Relaxed structures: P-6m2 GaSe(0001) on P63mc ZnS(10-10) [4H polytype]

4 cells of GaSe(0001) on 1 of ZnS(10-10), with [1-210] along [1-210]; the film is strained by +1.0% and −4.6% in the plane and +1.3% along its normal. The learned potential PET-MAD placed the film on the substrate, for up to three pairs of terminations. DFT then relaxed up to 6 Å on each side of the interface, with the rest of the substrate held and the rest of the film rigid, and the same atoms of each slab alone.

The interface (32 Ga, 24 S, 32 Se and 24 Zn atoms), relaxed in r2SCAN+rVV10:
112
Lattice="3.7959 0 0 0 12.425 0 0 0 64" pbc="T T F"
S 3.791 0.62 6.798
Zn 3.795 2.664 7.478
S 1.896 9.954 7.929
Zn 1.893 12.233 7.858
S 1.896 3.836 8.024
Zn 1.893 6.008 8.603
Zn 3.795 9.543 9.072
S 3.792 7.029 9.181
S 1.897 0.694 10.175
Zn 1.897 2.979 10.308
S 3.795 3.869 11.318
Zn 3.795 12.41 11.327
Zn 0 6.196 11.39
S 3.795 10.081 11.351
S 1.898 6.989 12.432
Zn 1.898 9.319 12.432
S 0 0.776 13.528
Zn 0 3.107 13.528
S 1.898 3.886 14.623
Zn 1.898 6.209 14.623
S 1.898 10.098 14.623
Zn 1.898 12.422 14.623
S 0 6.989 15.719
Zn 0 9.319 15.719
S 1.898 0.776 16.815
Zn 1.898 3.107 16.815
S 0 3.886 17.911
Zn 0 6.209 17.911
S 0 10.098 17.911
Zn 0 12.422 17.911
S 1.898 6.989 19.006
Zn 1.898 9.319 19.006
S 0 0.776 20.102
Zn 0 3.107 20.102
S 1.898 3.846 21.203
Zn 1.903 6.168 21.177
S 1.9 10.086 21.228
Zn 1.899 12.408 21.158
S 0.005 6.929 22.246
Zn 0.004 9.223 22.276
S 1.906 0.803 23.375
Zn 1.904 3.277 23.495
Zn 0.007 12.238 24.031
Zn 0.006 6.03 24.442
S 0.01 10.056 24.549
S 0.005 3.745 24.634
Zn 1.909 8.995 25.326
S 1.904 6.813 25.472
Se 0.027 0.073 27.994
Se 1.921 3.177 28.008
Se 0.023 6.219 28.104
Se 1.92 9.383 28.065
Ga 0.022 2.203 29.196
Ga 0.022 8.317 29.231
Ga 1.923 11.528 29.211
Ga 1.921 5.249 29.27
Ga 0.027 2.163 31.645
Ga 1.925 5.252 31.673
Ga 0.026 8.365 31.67
Ga 1.925 11.48 31.663
Se 0.026 0.046 32.85
Se 1.924 3.152 32.85
Se 0.026 6.258 32.85
Se 1.924 9.364 32.85
Se 0.027 2.134 36.162
Se 1.925 5.241 36.162
Se 0.027 8.347 36.162
Se 1.925 11.453 36.162
Ga 1.924 1.136 37.348
Ga 0.026 4.242 37.348
Ga 1.924 7.348 37.348
Ga 0.026 10.454 37.348
Ga 1.926 1.137 39.778
Ga 0.028 4.243 39.778
Ga 1.926 7.349 39.778
Ga 0.028 10.456 39.778
Se 0.028 2.136 40.966
Se 1.926 5.242 40.966
Se 0.028 8.348 40.966
Se 1.926 11.455 40.966
Se 0.025 0.042 44.276
Se 1.923 3.148 44.276
Se 0.025 6.255 44.276
Se 1.923 9.361 44.276
Ga 0.024 2.151 45.461
Ga 1.922 5.257 45.461
Ga 0.024 8.364 45.461
Ga 1.922 11.47 45.461
Ga 0.027 2.154 47.891
Ga 1.925 5.26 47.891
Ga 0.027 8.367 47.891
Ga 1.925 11.473 47.891
Se 0.026 0.046 49.08
Se 1.924 3.152 49.08
Se 0.026 6.258 49.08
Se 1.924 9.364 49.08
Se 0.027 2.134 52.391
Se 1.925 5.241 52.391
Se 0.027 8.347 52.391
Se 1.925 11.453 52.391
Ga 1.925 1.139 53.578
Ga 0.027 4.245 53.578
Ga 1.925 7.351 53.578
Ga 0.027 10.457 53.578
Ga 1.925 1.14 56.013
Ga 0.027 4.246 56.013
Ga 1.925 7.352 56.013
Ga 0.027 10.459 56.013
Se 0.028 2.136 57.202
Se 1.926 5.242 57.202
Se 0.028 8.348 57.202
Se 1.926 11.455 57.202

The strained slab of P-6m2 GaSe(0001) alone (32 Ga and 32 Se atoms), relaxed in r2SCAN+rVV10:
64
Lattice="3.7959 0 0 0 12.425 0 0 0 43.2" pbc="T T F"
Se 0.024 0.049 7.018
Se 1.923 3.154 7.018
Se 0.025 6.261 7.018
Se 1.922 9.368 7.017
Ga 0.023 2.158 8.207
Ga 1.921 5.264 8.208
Ga 0.023 8.37 8.207
Ga 1.921 11.477 8.206
Ga 0.026 2.155 10.643
Ga 1.925 5.262 10.643
Ga 0.027 8.368 10.643
Ga 1.925 11.474 10.643
Se 0.026 0.046 11.831
Se 1.924 3.152 11.831
Se 0.026 6.258 11.831
Se 1.924 9.364 11.831
Se 0.027 2.134 15.143
Se 1.925 5.241 15.143
Se 0.027 8.347 15.143
Se 1.925 11.453 15.143
Ga 1.924 1.136 16.328
Ga 0.026 4.242 16.328
Ga 1.924 7.348 16.328
Ga 0.026 10.454 16.328
Ga 1.926 1.137 18.758
Ga 0.028 4.243 18.758
Ga 1.926 7.349 18.758
Ga 0.028 10.456 18.758
Se 0.028 2.136 19.946
Se 1.926 5.242 19.946
Se 0.028 8.348 19.946
Se 1.926 11.455 19.946
Se 0.025 0.042 23.257
Se 1.923 3.148 23.257
Se 0.025 6.255 23.257
Se 1.923 9.361 23.257
Ga 0.024 2.151 24.442
Ga 1.922 5.257 24.442
Ga 0.024 8.364 24.442
Ga 1.922 11.47 24.442
Ga 0.027 2.154 26.872
Ga 1.925 5.26 26.872
Ga 0.027 8.367 26.872
Ga 1.925 11.473 26.872
Se 0.026 0.046 28.06
Se 1.924 3.152 28.06
Se 0.026 6.258 28.06
Se 1.924 9.364 28.06
Se 0.027 2.134 31.372
Se 1.925 5.241 31.372
Se 0.027 8.347 31.372
Se 1.925 11.453 31.372
Ga 1.925 1.139 32.558
Ga 0.027 4.245 32.558
Ga 1.925 7.351 32.558
Ga 0.027 10.457 32.558
Ga 1.925 1.14 34.994
Ga 0.027 4.246 34.994
Ga 1.925 7.352 34.994
Ga 0.027 10.459 34.994
Se 0.028 2.136 36.183
Se 1.926 5.242 36.183
Se 0.028 8.348 36.183
Se 1.926 11.455 36.183

The interface (32 Ga, 24 S, 32 Se and 24 Zn atoms), relaxed in r2SCAN+rVV10:
112
Lattice="3.7959 0 0 0 12.425 0 0 0 64" pbc="T T F"
S 3.791 0.62 6.803
Zn 3.795 2.664 7.483
S 1.896 9.954 7.934
Zn 1.893 12.233 7.863
S 1.896 3.836 8.029
Zn 1.893 6.008 8.608
Zn 3.795 9.543 9.077
S 3.792 7.029 9.186
S 1.897 0.694 10.18
Zn 1.897 2.979 10.313
S 3.795 3.869 11.323
Zn 3.795 12.41 11.332
Zn 0 6.196 11.395
S 3.795 10.081 11.357
S 1.898 6.989 12.437
Zn 1.898 9.319 12.437
S 0 0.776 13.533
Zn 0 3.107 13.533
S 1.898 3.886 14.628
Zn 1.898 6.209 14.628
S 1.898 10.098 14.628
Zn 1.898 12.422 14.628
S 0 6.989 15.724
Zn 0 9.319 15.724
S 1.898 0.776 16.82
Zn 1.898 3.107 16.82
S 0 3.886 17.916
Zn 0 6.209 17.916
S 0 10.098 17.916
Zn 0 12.422 17.916
S 1.898 6.989 19.012
Zn 1.898 9.319 19.012
S 0 0.776 20.107
Zn 0 3.107 20.107
S 1.898 3.848 21.208
Zn 1.901 6.169 21.182
S 1.901 10.088 21.231
Zn 1.899 12.409 21.164
S 0.002 6.932 22.251
Zn 0.003 9.225 22.28
S 1.901 0.806 23.379
Zn 1.901 3.281 23.5
Zn 0.003 12.245 24.037
Zn 0.005 6.032 24.448
S 0.002 3.748 24.64
S 0.004 10.061 24.551
Zn 1.903 9.004 25.332
S 1.902 6.822 25.473
Se 0.009 0.155 27.983
Se 1.906 3.258 28.006
Se 0.007 6.296 28.11
Se 1.907 9.459 28.062
Ga 0.007 2.283 29.191
Ga 0.008 8.396 29.232
Ga 1.906 11.611 29.201
Ga 1.905 5.325 29.271
Ga 0.01 2.238 31.64
Ga 1.908 5.328 31.674
Ga 0.009 8.441 31.669
Ga 1.908 11.555 31.655
Se 0.01 0.121 32.847
Se 1.908 3.228 32.847
Se 0.01 6.334 32.847
Se 1.908 9.44 32.847
Se 1.904 1.134 36.157
Se 0.006 4.24 36.157
Se 1.904 7.346 36.157
Se 0.006 10.453 36.157
Ga 0.006 0.137 37.342
Ga 1.904 3.243 37.342
Ga 0.006 6.349 37.342
Ga 1.904 9.455 37.342
Ga 0.008 0.14 39.772
Ga 1.906 3.246 39.772
Ga 0.008 6.352 39.772
Ga 1.906 9.458 39.772
Se 1.906 1.137 40.961
Se 0.008 4.244 40.961
Se 1.906 7.35 40.961
Se 0.008 10.456 40.961
Se 0.009 0.12 44.273
Se 1.907 3.226 44.273
Se 0.009 6.332 44.273
Se 1.907 9.438 44.273
Ga 0.008 2.227 45.458
Ga 1.906 5.334 45.458
Ga 0.008 8.44 45.458
Ga 1.906 11.546 45.458
Ga 0.01 2.228 47.888
Ga 1.908 5.335 47.888
Ga 0.01 8.441 47.888
Ga 1.908 11.547 47.888
Se 0.01 0.121 49.076
Se 1.908 3.228 49.076
Se 0.01 6.334 49.076
Se 1.908 9.44 49.076
Se 1.904 1.134 52.387
Se 0.006 4.24 52.387
Se 1.904 7.346 52.387
Se 0.006 10.453 52.387
Ga 0.007 0.138 53.572
Ga 1.905 3.244 53.572
Ga 0.007 6.351 53.572
Ga 1.905 9.457 53.572
Ga 0.006 0.137 56.008
Ga 1.904 3.243 56.008
Ga 0.006 6.349 56.008
Ga 1.904 9.456 56.008
Se 1.905 1.133 57.197
Se 0.007 4.239 57.197
Se 1.905 7.346 57.197
Se 0.007 10.452 57.197

The strained slab of P-6m2 GaSe(0001) alone (32 Ga and 32 Se atoms), relaxed in r2SCAN+rVV10:
64
Lattice="3.7959 0 0 0 12.425 0 0 0 43.2" pbc="T T F"
Se 0.009 0.126 7.019
Se 1.907 3.232 7.018
Se 0.008 6.337 7.02
Se 1.906 9.442 7.02
Ga 0.007 2.235 8.208
Ga 1.905 5.34 8.208
Ga 0.007 8.445 8.209
Ga 1.905 11.553 8.208
Ga 0.01 2.231 10.644
Ga 1.908 5.338 10.643
Ga 0.01 8.443 10.644
Ga 1.908 11.55 10.643
Se 0.01 0.121 11.832
Se 1.908 3.228 11.832
Se 0.01 6.334 11.832
Se 1.908 9.44 11.832
Se 1.904 1.134 15.142
Se 0.006 4.24 15.142
Se 1.904 7.346 15.142
Se 0.006 10.453 15.142
Ga 0.006 0.137 16.327
Ga 1.904 3.243 16.327
Ga 0.006 6.349 16.327
Ga 1.904 9.455 16.327
Ga 0.008 0.14 18.757
Ga 1.906 3.246 18.757
Ga 0.008 6.352 18.757
Ga 1.906 9.458 18.757
Se 1.906 1.137 19.945
Se 0.008 4.244 19.945
Se 1.906 7.35 19.945
Se 0.008 10.456 19.945
Se 0.009 0.12 23.257
Se 1.907 3.226 23.257
Se 0.009 6.332 23.257
Se 1.907 9.438 23.257
Ga 0.008 2.227 24.443
Ga 1.906 5.334 24.443
Ga 0.008 8.44 24.443
Ga 1.906 11.546 24.443
Ga 0.01 2.228 26.873
Ga 1.908 5.335 26.873
Ga 0.01 8.441 26.873
Ga 1.908 11.547 26.873
Se 0.01 0.121 28.061
Se 1.908 3.228 28.061
Se 0.01 6.334 28.061
Se 1.908 9.44 28.061
Se 1.904 1.134 31.372
Se 0.006 4.24 31.372
Se 1.904 7.346 31.372
Se 0.006 10.453 31.372
Ga 0.007 0.138 32.557
Ga 1.905 3.244 32.557
Ga 0.007 6.351 32.557
Ga 1.905 9.457 32.557
Ga 0.006 0.137 34.993
Ga 1.904 3.243 34.993
Ga 0.006 6.349 34.993
Ga 1.904 9.456 34.993
Se 1.905 1.133 36.182
Se 0.007 4.239 36.182
Se 1.905 7.346 36.182
Se 0.007 10.452 36.182
